Relaxed crystal structures

MnCoSb (F-43m), relaxed in PBE:
{"group": "F-43m", "cell": {"a": 5.821}, "sites": [["Co", "4c", 0.25, 0.25, 0.25], ["Mn", "4a", 0, 0, 0], ["Sb", "4b", 0.5, 0.5, 0.5]]}

Mn2Co3Sb2 (R3m), relaxed in PBE:
{"group": "R3m", "cell": {"a": 4.188, "c": 20.335}, "sites": [["Mn", "3a", 0, 0, 0], ["Mn", "3a", 0, 0, 0.5073], ["Sb", "3a", 0, 0, 0.2503], ["Sb", "3a", 0, 0, 0.7597], ["Co", "3a", 0, 0, 0.1251], ["Co", "3a", 0, 0, 0.6327], ["Co", "3a", 0, 0, 0.3792]]}

MnFeCoSi (F-43m), relaxed in PBE:
{"group": "F-43m", "cell": {"a": 5.601}, "sites": [["Co", "4c", 0.25, 0.25, 0.25], ["Fe", "4d", 0.75, 0.75, 0.75], ["Mn", "4a", 0, 0, 0], ["Si", "4b", 0.5, 0.5, 0.5]]}
